Relaxed crystal structures

Ti2AgCd (P4mm), relaxed in r2SCAN:
{"group": "P4mm", "cell": {"a": 2.971, "c": 8.097}, "sites": [["Ag", "1a", 0, 0, 0], ["Ti", "1b", 0.5, 0.5, 0.2434], ["Ti", "1a", 0, 0, 0.4737], ["Cd", "1b", 0.5, 0.5, 0.7457]]}

Ti2CuAg (P4/nmm), relaxed in r2SCAN:
{"group": "P4/nmm", "origin": 2, "cell": {"a": 3.019, "c": 13.749}, "sites": [["Ag", "2c", 0.25, 0.25, 0.0712], ["Ti", "2c", 0.25, 0.25, 0.786], ["Ti", "2c", 0.25, 0.25, 0.344], ["Cu", "2c", 0.25, 0.25, 0.5472]]}

Ti2CuAu (P4/nmm), relaxed in r2SCAN:
{"group": "P4/nmm", "origin": 2, "cell": {"a": 3.205, "c": 12.101}, "sites": [["Au", "2c", 0.25, 0.25, 0.0754], ["Ti", "2c", 0.25, 0.25, 0.8035], ["Ti", "2c", 0.25, 0.25, 0.3347], ["Cu", "2c", 0.25, 0.25, 0.5531]]}

Ti2AuC (P4/nmm), relaxed in r2SCAN:
{"group": "P4/nmm", "origin": 2, "cell": {"a": 3.185, "c": 10.859}, "sites": [["Au", "2c", 0.25, 0.25, 0.0845], ["Ti", "2c", 0.25, 0.25, 0.784], ["Ti", "2c", 0.25, 0.25, 0.4088], ["C", "2c", 0.25, 0.25, 0.5994]]}

Ti2AgC (P4/nmm), relaxed in r2SCAN:
{"group": "P4/nmm", "origin": 2, "cell": {"a": 3.053, "c": 11.99}, "sites": [["Ag", "2c", 0.25, 0.25, 0.0791], ["Ti", "2c", 0.25, 0.25, 0.7653], ["Ti", "2c", 0.25, 0.25, 0.4166], ["C", "2c", 0.25, 0.25, 0.5936]]}

Ti2AuC (P4/nmm), relaxed in LDA:
{"group": "P4/nmm", "origin": 2, "cell": {"a": 3.13, "c": 10.691}, "sites": [["Au", "2c", 0.25, 0.25, 0.0845], ["Ti", "2c", 0.25, 0.25, 0.7839], ["Ti", "2c", 0.25, 0.25, 0.4075], ["C", "2c", 0.25, 0.25, 0.5988]]}

Ti2CuHg (P4/nmm), relaxed in r2SCAN:
{"group": "P4/nmm", "origin": 2, "cell": {"a": 3.118, "c": 13.559}, "sites": [["Hg", "2c", 0.25, 0.25, 0.0795], ["Ti", "2c", 0.25, 0.25, 0.7799], ["Ti", "2c", 0.25, 0.25, 0.349], ["Cu", "2c", 0.25, 0.25, 0.5469]]}

Ti2PdHg (P4/nmm), relaxed in r2SCAN:
{"group": "P4/nmm", "origin": 2, "cell": {"a": 3.016, "c": 15.223}, "sites": [["Hg", "2c", 0.25, 0.25, 0.0785], ["Ti", "2c", 0.25, 0.25, 0.7875], ["Pd", "2c", 0.25, 0.25, 0.332], ["Ti", "2c", 0.25, 0.25, 0.5586]]}

Ti2AgHg (P4/nmm), relaxed in r2SCAN:
{"group": "P4/nmm", "origin": 2, "cell": {"a": 3.008, "c": 16.013}, "sites": [["Hg", "2c", 0.25, 0.25, 0.0744], ["Ti", "2c", 0.25, 0.25, 0.7988], ["Ag", "2c", 0.25, 0.25, 0.3239], ["Ti", "2c", 0.25, 0.25, 0.5561]]}

Ti2CuHg (P4/nmm), relaxed in r2SCAN:
{"group": "P4/nmm", "origin": 2, "cell": {"a": 3.105, "c": 27.299}, "sites": [["Hg", "2c", 0.25, 0.25, 0.0404], ["Ti", "2c", 0.25, 0.25, 0.8887], ["Ti", "2c", 0.25, 0.25, 0.1755], ["Cu", "2c", 0.25, 0.25, 0.7721], ["Cu", "2c", 0.25, 0.25, 0.2737], ["Ti", "2c", 0.25, 0.25, 0.673], ["Hg", "2c", 0.25, 0.25, 0.3985], ["Ti", "2c", 0.25, 0.25, 0.5318]]}

Ti2CuHg (P4mm), relaxed in r2SCAN:
{"group": "P4mm", "cell": {"a": 3.105, "c": 27.322}, "sites": [["Hg", "1a", 0, 0, 0], ["Hg", "1b", 0.5, 0.5, 0.081], ["Ti", "1a", 0, 0, 0.152], ["Ti", "1b", 0.5, 0.5, 0.217], ["Hg", "1a", 0, 0, 0.288], ["Ti", "1b", 0.5, 0.5, 0.3593], ["Hg", "1a", 0, 0, 0.4313], ["Ti", "1b", 0.5, 0.5, 0.5019], ["Ti", "1a", 0, 0, 0.5649], ["Cu", "1b", 0.5, 0.5, 0.6174], ["Cu", "1a", 0, 0, 0.6637], ["Ti", "1b", 0.5, 0.5, 0.715], ["Cu", "1a", 0, 0, 0.7665], ["Cu", "1b", 0.5, 0.5, 0.8126], ["Ti", "1a", 0, 0, 0.8648], ["Ti", "1b", 0.5, 0.5, 0.9292]]}

Ti2CuHg (P4mm), relaxed in r2SCAN:
{"group": "P4mm", "cell": {"a": 3.088, "c": 41.356}, "sites": [["Hg", "1a", 0, 0, 0], ["Hg", "1b", 0.5, 0.5, 0.0537], ["Ti", "1a", 0, 0, 0.1009], ["Ti", "1b", 0.5, 0.5, 0.1438], ["Cu", "1a", 0, 0, 0.1782], ["Cu", "1b", 0.5, 0.5, 0.2092], ["Ti", "1a", 0, 0, 0.244], ["Ti", "1b", 0.5, 0.5, 0.286], ["Hg", "1a", 0, 0, 0.3331], ["Ti", "1b", 0.5, 0.5, 0.381], ["Hg", "1a", 0, 0, 0.4291], ["Ti", "1b", 0.5, 0.5, 0.4774], ["Hg", "1a", 0, 0, 0.5258], ["Ti", "1b", 0.5, 0.5, 0.5738], ["Hg", "1a", 0, 0, 0.6217], ["Ti", "1b", 0.5, 0.5, 0.6688], ["Ti", "1a", 0, 0, 0.7107], ["Cu", "1b", 0.5, 0.5, 0.7457], ["Cu", "1a", 0, 0, 0.7764], ["Ti", "1b", 0.5, 0.5, 0.8105], ["Cu", "1a", 0, 0, 0.8448], ["Cu", "1b", 0.5, 0.5, 0.8752], ["Ti", "1a", 0, 0, 0.91], ["Ti", "1b", 0.5, 0.5, 0.9528]]}
